Relaxed surfaces of In3Al5O12 (Ia-3d)

Miller indices refer to the conventional cell with roughly a = 12.0 Å. A slab's termination, or an adsorbate's site, needn't be the most stable one. Unless it was free, the lattice is the bulk crystal's, which may come from another functional.

A (100) slab with Al3In5O10 beyond the crystal's formula (Al38In26O94), relaxed in r2SCAN:
158
Lattice="11.8337 0 0 0 11.8337 0 0 0 26.1737" pbc="T T F"
In 5.831 8.545 6.803
O 11.471 1.075 7.127
In 0.048 3.052 7.329
O 0.085 5.123 7.263
O 5.789 11.445 7.5
O 6.068 6.351 7.564
O 2.575 7.208 8.023
O 3.267 1.234 8.091
O 8.553 4.595 8.102
O 9.314 10.613 8.066
Al 10.331 0.226 8.224
Al 1.414 5.911 8.251
O 10.585 8.09 8.311
O 1.346 9.759 8.363
O 8.913 1.369 8.473
O 2.57 4.616 8.462
Al 4.568 0.139 8.592
O 4.838 3.579 8.551
In 4.368 5.834 8.612
Al 7.324 5.786 8.622
In 7.447 11.532 8.626
In 1.569 0.027 8.724
In 10.312 5.976 8.662
Al 3.147 2.922 8.776
Al 2.922 8.877 8.777
Al 9.02 8.891 8.78
Al 8.972 3.077 8.88
O 7.244 9.361 8.949
O 1.282 2.444 8.966
O 4.663 8.317 8.953
O 10.675 3.456 9.063
O 8.457 7.055 9.158
O 3.504 10.694 9.276
O 11.41 11.706 9.594
O 0.41 6.331 9.669
In 0.077 8.812 9.796
O 5.575 0.841 9.922
O 6.472 5.169 10.037
Al 5.942 8.855 10.017
Al 0.105 2.941 10.169
In 5.818 3.019 10.277
O 8.237 3.128 10.502
O 2.338 8.54 10.471
O 9.514 9.195 10.494
O 3.452 2.741 10.575
O 10.016 5.501 10.938
O 4.129 6.131 10.896
O 7.714 11.575 10.933
O 1.804 0.37 10.962
O 6.521 7.67 11.238
O 5.4 10.086 11.211
O 11.196 1.859 11.313
O 0.718 4.138 11.282
Al 11.797 0.058 11.436
Al 0.026 5.891 11.474
In 3.06 10.368 11.516
Al 5.909 0.041 11.623
Al 5.946 5.896 11.641
Al 3.033 7.372 11.553
In 8.862 7.378 11.578
O 0.468 10.1 11.645
Al 8.846 10.37 11.583
Al 2.946 1.481 11.701
Al 8.825 4.416 11.655
O 11.279 7.629 11.747
In 3.013 4.411 11.85
In 8.737 1.487 11.855
O 10.019 11.561 12.143
O 6.506 1.779 12.167
O 5.283 4.14 12.155
O 1.823 6.249 12.163
O 4.157 0.348 12.282
O 7.685 5.549 12.354
O 3.634 8.519 12.757
Al 11.826 8.894 12.834
O 8.219 9.273 12.802
O 2.375 2.583 12.93
O 9.447 3.31 12.872
In 11.821 2.971 13.087
In 5.92 8.872 13.087
O 0.375 0.583 13.244
Al 5.898 2.966 13.34
O 11.482 5.345 13.302
O 5.519 6.573 13.371
O 6.273 11.158 13.417
O 9.243 7.107 13.82
O 2.61 10.635 13.891
O 8.543 1.135 14.011
O 3.231 4.773 14.031
O 1.179 8.286 14.006
O 10.652 9.509 14.018
In 1.472 6.055 14.319
In 10.381 11.779 14.324
O 7.163 3.513 14.427
Al 1.477 0.013 14.473
O 4.692 2.49 14.529
Al 10.376 5.967 14.519
Al 8.896 8.846 14.533
Al 4.422 5.946 14.591
In 7.414 5.93 14.596
Al 2.917 8.883 14.551
Al 7.42 11.759 14.621
Al 8.902 2.932 14.7
Al 2.9 2.995 14.737
In 4.424 11.733 14.657
O 10.654 2.241 14.891
O 1.099 3.596 14.861
O 7.122 8.271 14.935
O 4.706 9.392 14.962
O 2.588 1.155 15.212
O 9.291 4.776 15.235
O 3.218 7.078 15.24
O 8.661 10.664 15.277
O 0.217 11.34 15.598
O 6.252 0.621 15.702
O 5.598 5.279 15.679
O 11.664 6.555 15.671
In 11.773 8.974 15.897
Al 0.018 2.853 16.004
O 9.623 8.32 16.137
Al 5.937 8.85 16.157
O 2.117 9.217 16.252
In 5.981 2.881 16.378
O 8.461 2.548 16.504
O 3.086 3.382 16.58
O 4.098 11.288 16.897
O 7.737 6.335 17.016
O 11.336 4.117 17.111
O 0.514 1.676 17.208
O 5.431 7.548 17.224
O 6.475 10.129 17.22
Al 11.715 5.82 17.294
Al 5.915 0.036 17.396
Al 5.901 5.772 17.394
Al 0.036 11.645 17.398
In 2.932 1.389 17.45
In 8.816 4.48 17.511
In 3.26 7.345 17.548
Al 9.006 7.468 17.551
O 11.213 9.954 17.623
Al 2.819 10.224 17.582
In 8.958 10.424 17.561
O 10.176 0.389 17.711
O 1.589 5.879 17.701
O 5.034 1.612 17.811
Al 8.882 1.544 17.923
O 6.702 4.207 17.863
Al 2.732 4.461 17.95
O 4.179 5.478 18.108
O 10.197 6.239 18.072
O 1.724 11.525 18.083
O 7.584 0.384 18.151
O 8.441 8.724 18.609
O 3.347 9.003 18.673
In 11.74 2.91 18.844
O 9.669 2.873 18.91
O 1.883 3.321 19.047
In 6.247 8.961 19.37

A (100) slab with AlIn7O6 beyond the crystal's formula (Al76In52O186), relaxed in r2SCAN:
314
Lattice="16.7353 0 0 0 16.7353 0 0 0 26.1737" pbc="T T F"
In 10.532 10.666 6.627
In 1.818 1.769 6.7
In 2.018 10.639 6.675
O 11.824 3.641 7.308
O 12.291 11.993 7.341
O 0.222 0.396 7.416
O 8.977 0.514 7.365
In 10.406 2.072 7.378
O 4.066 3.969 7.39
O 0.514 8.712 7.353
O 8.551 8.844 7.395
O 3.716 12.339 7.524
O 12.012 6.848 7.896
O 8.645 14.052 7.893
O 0.811 5.621 7.998
O 5.517 9.186 8.03
O 13.862 0.93 8.059
O 6.981 3.211 8.085
O 15.329 11.647 8.083
O 3.243 15.322 8.124
Al 11.568 5.196 8.26
Al 0.96 7.335 8.304
Al 13.607 11.415 8.343
Al 9.227 15.663 8.272
Al 15.612 0.91 8.398
O 14.878 4.992 8.438
Al 7.244 9.389 8.375
O 16.282 14.321 8.387
O 5.904 16.117 8.406
Al 5.255 3.375 8.485
In 2.815 5.037 8.52
O 9.819 5.294 8.493
O 7.409 5.948 8.506
O 2.813 7.269 8.523
O 13.67 9.565 8.496
O 7.205 11.239 8.544
O 10.969 15.564 8.516
In 13.588 3.079 8.63
In 9.167 7.31 8.572
In 15.909 9.65 8.6
Al 3.325 13.647 8.613
In 11.755 13.557 8.64
O 13.367 14.943 8.552
In 7.22 1.111 8.664
O 15.712 2.653 8.711
Al 16.567 4.256 8.732
Al 12.392 8.319 8.718
In 5.054 11.33 8.672
Al 8.426 12.565 8.74
In 1.145 15.708 8.673
Al 4.2 0.012 8.81
Al 8.25 4.328 8.773
Al 4.086 8.472 8.78
Al 16.723 12.662 8.84
Al 12.582 16.563 8.785
O 2.546 0.828 8.958
O 11.575 1.414 8.982
O 9.273 2.755 9.009
O 1.488 3.392 8.951
O 10.877 9.134 9.006
O 3.303 9.998 9.016
O 0.828 11.045 8.987
O 9.979 11.787 8.957
O 5.074 1.684 9.086
O 1.718 13.48 9.373
O 12.477 4.704 9.715
O 16.54 7.65 9.708
O 8.284 16.106 9.745
O 13.204 12.345 9.805
O 4.655 13.347 9.845
O 5.001 4.522 9.866
O 7.517 8.389 9.868
In 14.85 14.724 9.941
O 15.899 16.696 9.887
Al 2.032 2.119 10.005
Al 10.403 10.461 10.031
In 6.318 14.835 10.021
In 14.669 6.211 10.053
Al 2.061 10.536 10.086
Al 10.432 2.074 10.151
In 6.294 6.275 10.175
O 12.849 7.714 10.393
O 4.737 8.003 10.403
O 8.009 13.161 10.417
O 16.477 4.749 10.521
O 16.058 12.819 10.54
O 7.876 4.401 10.558
O 4.403 16.18 10.553
O 12.997 16.543 10.551
O 13.622 2.66 10.915
O 2.686 5.277 10.887
O 9.807 7.295 10.903
O 15.666 9.862 10.907
O 5.28 10.975 10.901
O 11.044 13.575 10.893
O 7.287 1.492 10.958
O 1.482 15.781 11.003
O 0.754 1.774 11.218
O 3.326 2.572 11.178
O 1.648 9.212 11.204
O 9.099 10.1 11.222
O 10.052 0.788 11.261
O 10.811 3.329 11.315
O 11.645 10.801 11.276
O 2.604 11.72 11.26
Al 12.499 4.147 11.484
Al 4.186 4.231 11.531
Al 11.475 7.338 11.516
Al 0.008 8.355 11.483
Al 8.327 8.402 11.543
Al 12.554 12.474 11.504
Al 9.389 13.561 11.528
Al 8.39 16.71 11.527
Al 16.689 0.065 11.576
Al 13.567 1.044 11.644
In 5.151 1.171 11.588
Al 7.352 3.12 11.644
Al 1.062 5.186 11.584
Al 5.226 9.334 11.558
Al 15.675 11.498 11.613
Al 4.229 12.578 11.631
In 1.09 13.63 11.589
In 15.679 3.125 11.726
In 13.649 9.322 11.73
Al 3.114 15.756 11.67
In 9.361 5.261 11.821
In 3.183 7.24 11.8
In 7.262 11.532 11.786
In 11.594 15.56 11.795
O 14.137 5.035 11.86
O 15.087 7.519 11.873
O 13.375 14.147 11.867
O 6.786 15.771 11.912
O 7.525 6.704 11.983
O 15.906 15.126 11.954
O 4.975 5.889 12.067
O 5.683 3.241 12.218
O 11.502 5.693 12.163
O 1.041 6.863 12.158
O 14.014 11.424 12.21
O 5.861 13.219 12.163
O 3.191 14.08 12.239
O 9.414 15.195 12.184
O 15.196 1.048 12.338
O 6.823 9.317 12.282
O 3.464 0.3 12.832
O 11.863 8.508 12.79
O 4.013 8.993 12.796
O 0.235 11.79 12.774
O 9.049 12.379 12.797
O 12.37 0.68 12.885
O 8.513 3.486 12.9
O 0.729 4.023 12.859
Al 14.629 6.264 13.013
Al 14.624 14.596 13.029
In 10.46 2.013 13.087
In 2.092 2.138 13.087
In 2.092 10.479 13.087
In 10.46 10.476 13.087
Al 6.295 14.596 13.145
Al 6.29 6.264 13.16
O 0.719 0.3 13.342
O 8.55 0.68 13.289
O 12.406 3.486 13.274
O 3.455 4.023 13.315
O 9.056 8.508 13.384
O 0.171 8.993 13.377
O 3.948 11.79 13.4
O 11.87 12.379 13.377
O 5.723 1.048 13.835
O 14.096 9.317 13.892
O 0.993 14.08 13.935
O 15.236 3.241 13.956
O 9.417 5.693 14.01
O 3.143 6.863 14.015
O 6.905 11.424 13.964
O 15.058 13.219 14.011
O 11.506 15.195 13.99
O 15.944 5.889 14.107
O 13.394 6.704 14.19
O 5.013 15.126 14.219
O 6.782 5.035 14.314
O 5.833 7.519 14.3
O 7.544 14.147 14.307
O 14.133 15.771 14.262
In 5.24 3.125 14.447
In 11.558 5.261 14.352
In 1.001 7.24 14.374
In 7.27 9.322 14.444
In 13.657 11.532 14.387
In 9.325 15.56 14.378
Al 7.353 1.044 14.53
Al 13.567 3.12 14.529
Al 16.69 12.578 14.543
Al 1.069 15.756 14.504
Al 4.23 0.065 14.598
In 15.769 1.171 14.586
Al 16.733 4.231 14.642
Al 3.122 5.186 14.59
Al 12.593 8.402 14.631
Al 15.693 9.334 14.616
Al 5.244 11.498 14.561
In 3.094 13.63 14.585
Al 11.53 13.561 14.646
Al 12.529 16.71 14.647
Al 8.42 4.147 14.689
Al 9.445 7.338 14.657
Al 4.176 8.355 14.691
Al 8.365 12.474 14.67
O 10.867 0.788 14.913
O 10.108 3.329 14.858
O 9.274 10.801 14.897
O 1.58 11.72 14.914
O 3.43 1.774 14.956
O 0.858 2.572 14.995
O 2.536 9.212 14.969
O 11.82 10.1 14.952
O 13.632 1.492 15.216
O 2.701 15.781 15.17
O 7.297 2.66 15.259
O 1.498 5.277 15.286
O 11.112 7.295 15.27
O 5.253 9.862 15.267
O 15.639 10.975 15.272
O 9.875 13.575 15.28
O 13.044 4.401 15.616
O 4.861 12.819 15.634
O 16.516 16.18 15.621
O 7.922 16.543 15.623
O 4.443 4.749 15.653
O 8.07 7.714 15.781
O 16.182 8.003 15.77
O 12.91 13.161 15.757
Al 10.487 2.074 16.023
In 14.625 6.275 15.999
In 6.25 6.211 16.12
Al 2.123 10.536 16.088
Al 10.516 10.461 16.143
Al 2.151 2.119 16.169
In 6.069 14.724 16.233
In 14.601 14.835 16.153
O 15.918 4.522 16.308
O 13.402 8.389 16.305
O 16.265 13.347 16.328
O 5.02 16.696 16.287
O 7.716 12.345 16.369
O 12.635 16.106 16.428
O 8.442 4.704 16.459
O 4.38 7.65 16.466
O 2.466 13.48 16.801
O 15.845 1.684 17.088
O 1.638 0.828 17.216
O 9.344 1.414 17.192
O 11.647 2.755 17.164
O 2.696 3.392 17.223
O 10.042 9.134 17.167
O 0.88 9.998 17.157
O 3.355 11.045 17.187
O 10.94 11.787 17.217
Al 4.197 12.662 17.334
Al 16.72 0.012 17.363
Al 4.353 4.256 17.441
Al 12.669 4.328 17.4
Al 0.098 8.472 17.394
Al 12.494 12.565 17.433
Al 8.337 16.563 17.389
In 13.699 1.111 17.509
O 5.207 2.653 17.463
In 7.331 3.079 17.544
Al 8.528 8.319 17.455
In 15.865 11.33 17.502
In 9.165 13.557 17.534
In 3.039 15.708 17.5
In 11.752 7.31 17.602
In 5.01 9.65 17.573
O 13.714 11.239 17.629
Al 0.859 13.647 17.56
O 7.552 14.943 17.621
Al 15.665 3.375 17.689
In 1.369 5.037 17.654
O 6.041 4.992 17.735
O 11.1 5.294 17.68
O 13.51 5.948 17.667
O 1.371 7.269 17.651
O 7.249 9.565 17.677
O 9.95 15.564 17.658
Al 5.307 0.91 17.776
Al 13.676 9.389 17.799
Al 7.312 11.415 17.83
O 4.637 14.321 17.787
O 15.015 16.117 17.768
Al 9.351 5.196 17.914
Al 3.224 7.335 17.87
Al 11.692 15.663 17.901
O 0.941 15.322 18.05
O 7.057 0.93 18.115
O 13.938 3.211 18.089
O 15.403 9.186 18.144
O 5.59 11.647 18.09
O 3.373 5.621 18.176
O 8.907 6.848 18.278
O 12.274 14.052 18.281
O 0.468 12.339 18.649
O 3.962 0.396 18.758
O 11.942 0.514 18.809
In 10.513 2.072 18.795
O 0.118 3.969 18.784
O 3.67 8.712 18.821
O 12.369 8.844 18.778
O 8.628 11.993 18.833
O 9.095 3.641 18.866
In 2.366 1.769 19.474
In 2.165 10.639 19.498
In 10.387 10.666 19.547

A (100) slab with AlIn5O10 beyond the crystal's formula (Al96In62O238), relaxed in r2SCAN:
396
Lattice="11.8337 0 0 0 23.6673 0 0 0 29.1321" pbc="T T F"
O 10.842 6.181 7.225
O 10.606 18.54 7.179
O 0.965 0.412 7.327
O 6.744 5.806 7.343
O 5.087 23.609 7.279
In 3.009 0.078 7.411
In 8.822 5.852 7.39
O 5.682 11.705 7.441
O 0.164 11.903 7.389
O 6.625 17.709 7.35
In 8.695 17.927 7.368
O 1.252 8.417 8.037
O 4.599 15.205 7.988
O 7.125 21.06 8.042
O 10.658 2.666 8.061
O 4.635 3.326 8.072
O 7.244 9.156 8.101
O 10.596 14.52 8.119
O 1.083 20.414 8.13
O 3.795 7.215 8.292
Al 11.644 7.43 8.265
O 2.067 16.277 8.307
Al 5.865 16.365 8.334
Al 5.852 22.282 8.299
O 9.722 22.306 8.275
O 8.177 1.172 8.431
Al 5.921 4.519 8.354
O 10.475 8.821 8.416
O 3.551 18.924 8.445
Al 0.088 1.489 8.462
O 2.137 4.726 8.456
O 8.306 12.969 8.465
Al 11.642 13.14 8.526
In 5.861 13.405 8.545
Al 11.601 19.239 8.472
O 4.544 21.157 8.534
In 0.323 10.292 8.568
Al 6.07 10.448 8.557
O 7.14 15.191 8.603
In 5.966 1.548 8.677
O 7.202 3.392 8.682
In 5.871 7.465 8.688
Al 2.98 14.744 8.749
In 5.744 19.319 8.661
In 11.831 22.176 8.746
Al 8.941 2.794 8.788
In 11.819 4.464 8.76
Al 2.958 8.769 8.76
Al 8.875 14.676 8.76
In 0.026 16.08 8.785
Al 2.833 20.57 8.787
Al 8.787 20.844 8.844
Al 2.98 3.136 8.884
Al 8.781 8.769 8.867
O 9.344 16.557 8.89
O 9.439 4.626 9.021
O 2.4 10.476 9.036
O 2.372 22.46 8.993
O 3.467 1.299 9.083
O 8.445 7.064 9.096
O 4.775 9.356 9.14
O 3.669 13.103 9.067
O 8.289 19.062 9.127
O 1.177 14.108 9.201
O 1.218 2.58 9.259
O 10.552 20.305 9.443
O 0.357 18.03 9.62
O 11.303 0.397 9.722
O 5.423 5.531 9.735
O 0.126 6.427 9.699
O 5.356 17.34 9.744
O 6.264 23.28 9.705
In 2.906 17.571 9.848
In 3.072 5.965 9.899
O 10.987 12.156 9.89
In 8.954 23.615 9.893
O 6.67 11.302 9.981
Al 3.008 11.796 9.982
Al 8.839 17.711 10.137
Al 2.924 0.004 10.186
Al 8.921 5.81 10.23
In 8.807 11.934 10.164
O 9.151 2.411 10.545
O 2.663 8.173 10.479
O 8.721 9.504 10.474
O 9.091 14.356 10.543
O 3.249 15.394 10.471
O 2.691 20.245 10.546
O 8.437 21.514 10.477
O 3.315 3.645 10.572
O 5.626 1.849 10.933
O 6.335 7.73 10.937
O 0.272 9.993 10.909
O 5.702 13.665 10.929
O 6.159 19.606 10.885
O 11.475 4.192 11.008
O 11.574 15.895 10.998
O 0.373 21.972 11
O 4.183 11.228 11.228
O 1.763 12.326 11.209
O 7.622 17.074 11.232
O 1.77 0.643 11.33
O 7.673 5.174 11.255
O 10.024 18.183 11.319
O 4.099 23.034 11.304
O 9.969 6.544 11.418
In 1.482 14.583 11.528
Al 5.864 17.719 11.528
Al 0.004 17.758 11.532
Al 5.883 23.632 11.521
Al 0.003 0.061 11.581
In 1.475 2.986 11.619
Al 5.956 5.884 11.554
Al 11.795 6.007 11.556
Al 1.482 8.879 11.57
In 4.481 8.926 11.583
Al 7.433 8.937 11.623
Al 5.952 11.826 11.594
Al 11.793 11.795 11.572
Al 4.452 14.752 11.579
Al 7.327 20.745 11.575
In 10.353 20.763 11.596
Al 4.468 2.96 11.674
Al 10.357 3.01 11.66
Al 10.366 14.804 11.663
O 1.793 17.291 11.749
Al 1.457 20.768 11.656
In 7.405 2.897 11.751
O 1.746 5.447 11.769
In 7.379 14.796 11.78
In 4.382 20.633 11.803
O 10.086 23.107 11.846
O 7.642 0.558 11.859
O 4.226 6.497 11.872
In 10.376 8.968 11.878
O 7.726 12.462 12.029
O 4.192 18.383 11.97
O 10.089 11.154 12.095
O 0.282 19.554 12.113
O 11.5 1.812 12.199
O 0.309 7.748 12.24
O 11.476 13.559 12.221
O 5.601 4.135 12.304
O 6.288 10.067 12.313
O 5.53 15.968 12.26
O 6.184 21.877 12.27
O 8.537 20.113 12.69
O 3.318 2.31 12.828
O 2.627 9.525 12.752
O 3.298 14.114 12.761
O 9.246 3.643 12.865
O 8.527 8.361 12.865
O 9.267 15.454 12.863
O 2.536 21.378 12.905
Al 8.874 0.011 12.977
Al 2.96 5.931 12.956
Al 2.921 17.774 13.007
In 2.989 11.822 13.06
In 8.833 17.727 13.056
In 2.954 0.009 13.154
In 8.852 5.919 13.18
Al 8.893 11.83 13.161
O 5.278 0.374 13.339
O 6.615 6.283 13.341
O 5.292 12.216 13.34
O 6.544 18.119 13.322
O 11.277 5.613 13.403
O 0.634 11.475 13.393
O 11.36 17.414 13.364
O 0.573 23.371 13.428
O 7.106 2.592 13.945
O 1.178 3.286 13.924
O 4.752 8.511 13.878
O 7.096 14.435 13.948
O 1.191 15.076 13.946
O 10.674 21.045 13.905
O 4.672 20.367 13.991
O 9.506 1.207 14.129
O 3.531 4.734 14.144
O 2.339 7.099 14.136
O 10.662 9.188 14.088
O 9.549 13.038 14.241
O 3.496 16.581 14.186
O 2.29 18.953 14.198
O 8.316 22.495 14.163
O 8.275 10.676 14.338
Al 5.937 7.391 14.533
Al 3.006 8.862 14.496
In 0.012 19.206 14.54
Al 5.889 19.218 14.521
Al 8.893 20.706 14.468
In 5.87 22.217 14.542
Al 5.893 1.468 14.563
In 11.832 1.471 14.57
Al 2.958 2.958 14.566
Al 8.875 2.958 14.566
Al 0.023 4.449 14.569
In 5.919 4.446 14.562
In 0.047 7.367 14.591
Al 0.028 10.366 14.611
In 5.905 10.378 14.592
In 0.043 13.283 14.579
Al 5.871 13.324 14.571
Al 2.958 14.792 14.566
Al 8.875 14.792 14.566
Al 0.045 16.26 14.561
In 5.874 16.301 14.553
Al 2.911 20.722 14.636
Al 11.813 22.193 14.599
Al 8.857 8.878 14.664
O 9.475 18.908 14.794
O 3.627 10.631 14.934
O 2.421 13.003 14.946
O 8.201 16.546 14.891
O 2.386 1.183 14.988
O 8.244 4.709 15.003
O 9.434 7.089 14.969
O 7.088 20.397 15.044
O 3.578 22.485 14.996
O 1.245 9.217 15.141
O 4.739 2.631 15.208
O 10.644 3.324 15.187
O 7.076 8.54 15.227
O 4.726 14.508 15.186
O 10.654 15.149 15.184
O 1.165 21.073 15.254
O 6.474 0.304 15.729
O 5.344 6.214 15.704
O 5.283 18.109 15.739
O 0.639 5.543 15.793
O 11.207 11.465 15.81
O 6.39 12.171 15.768
O 0.625 17.368 15.792
O 11.136 23.301 15.791
In 2.963 5.908 15.978
Al 8.857 17.755 15.971
In 8.899 23.665 15.952
Al 2.996 11.81 16.125
In 8.917 11.857 16.076
In 2.928 17.763 16.072
Al 8.876 5.906 16.155
O 3.381 8.206 16.227
Al 2.957 23.653 16.176
O 8.505 2.274 16.267
O 2.599 3.607 16.304
O 8.483 14.13 16.269
O 9.224 21.223 16.267
O 9.213 9.471 16.442
O 2.618 15.47 16.371
O 3.29 20.06 16.38
O 0.316 1.781 16.828
O 11.462 19.517 16.819
O 6.25 4.105 16.933
O 11.567 7.707 16.862
O 0.387 13.617 16.872
O 6.275 16.025 16.911
O 5.608 21.836 16.892
O 5.635 10.03 17.019
O 7.661 18.43 17.037
O 10.024 17.122 17.103
O 1.725 11.201 17.162
O 10.109 5.359 17.273
O 7.664 6.477 17.286
In 1.535 8.952 17.329
In 7.375 20.617 17.254
O 1.691 23.088 17.26
O 4.171 0.47 17.363
In 10.346 3.019 17.381
O 4.124 12.293 17.383
In 10.371 14.788 17.352
In 4.442 2.931 17.513
Al 7.394 2.907 17.472
Al 1.449 2.957 17.458
Al 4.459 8.816 17.476
In 7.398 8.821 17.536
Al 7.384 14.78 17.469
Al 11.798 17.759 17.538
Al 10.317 20.647 17.509
In 1.436 20.658 17.549
Al 11.794 0.032 17.578
Al 5.913 5.856 17.551
Al 0.034 5.952 17.611
Al 10.423 8.839 17.557
Al 5.913 11.826 17.6
Al 0.053 11.865 17.604
Al 1.465 14.832 17.553
In 4.434 15.001 17.604
Al 5.957 17.79 17.56
Al 4.435 20.705 17.562
Al 5.955 23.577 17.576
O 7.782 23.04 17.714
O 4.147 5.274 17.802
O 1.817 6.55 17.828
O 7.727 11.401 17.813
O 10.078 0.742 17.877
O 10.129 12.51 17.9
O 4.153 17.258 17.923
O 1.734 18.356 17.904
O 6.275 1.724 18.124
O 5.544 7.612 18.132
O 6.177 13.689 18.134
O 0.291 4.068 18.199
O 11.591 9.978 18.248
O 0.215 15.919 18.203
O 5.645 19.591 18.223
O 11.415 21.854 18.195
O 2.602 2.272 18.56
O 8.599 3.506 18.587
O 3.226 9.339 18.586
O 8.66 15.228 18.589
O 9.313 8.071 18.655
O 2.668 14.191 18.661
O 9.029 20.08 18.658
O 3.254 21.411 18.653
Al 8.829 0.107 18.902
Al 2.992 5.913 18.946
Al 8.912 11.873 18.995
In 8.944 17.65 18.968
In 8.796 5.969 19.239
O 6.764 17.428 19.242
Al 2.909 17.788 19.15
O 11.081 18.282 19.151
In 2.845 23.619 19.233
In 3.011 12.014 19.284
O 0.494 0.386 19.397
O 6.447 5.52 19.41
O 11.487 6.304 19.427
O 0.561 12.245 19.388
O 5.791 23.157 19.434
O 5.56 11.554 19.513
O 7.198 9.279 19.689
O 4.698 3.337 19.873
O 4.74 15.476 19.931
O 2.45 4.618 20.049
O 9.462 10.522 20.005
O 1.142 20.228 19.992
O 9.305 22.52 20.036
O 8.311 1.291 20.111
O 3.545 7.124 20.139
O 2.248 16.482 20.065
O 3.516 19.108 20.096
Al 2.936 2.781 20.248
O 8.406 13.027 20.242
Al 8.81 3.123 20.344
Al 8.964 8.74 20.288
Al 3.084 9.015 20.345
In 5.891 13.505 20.347
Al 8.97 20.815 20.265
In 5.931 1.453 20.372
In 5.92 7.408 20.386
Al 2.937 14.84 20.383
Al 8.876 14.908 20.372
Al 2.958 20.815 20.372
In 0.046 22.119 20.444
O 10.548 2.525 20.45
In 11.784 4.369 20.455
In 0.173 10.265 20.471
O 10.611 14.394 20.529
O 1.373 8.427 20.598
In 0.056 16.179 20.587
Al 6.109 16.444 20.606
Al 11.681 19.136 20.576
In 5.594 19.292 20.564
O 3.78 1.191 20.676
Al 5.829 4.428 20.67
O 9.574 4.744 20.702
Al 6.15 10.345 20.66
O 2.366 10.66 20.687
O 9.444 16.615 20.667
O 7.276 20.763 20.716
Al 11.83 1.398 20.778
Al 0.064 7.302 20.833
Al 0.052 13.219 20.798
O 3.85 13.307 20.825
O 2.122 22.369 20.84
O 8.028 7.278 20.857
Al 6.107 22.155 20.867
O 4.833 9.17 21.002
O 7.155 15.064 21.014
O 10.507 20.429 21.031
O 1.282 2.591 21.061
O 7.093 3.251 21.071
O 10.626 8.524 21.091
O 1.318 14.379 21.144
O 4.665 21.167 21.095
In 8.929 0.065 21.742
In 2.908 5.839 21.721
O 5.753 17.681 21.743
O 0.234 17.88 21.691
O 11.007 0.11 21.789
O 4.952 5.505 21.805
In 9.056 11.657 21.764
O 11.125 11.875 21.782
O 0.829 5.975 21.853
O 6.909 23.403 21.907
O 7.145 11.044 21.953
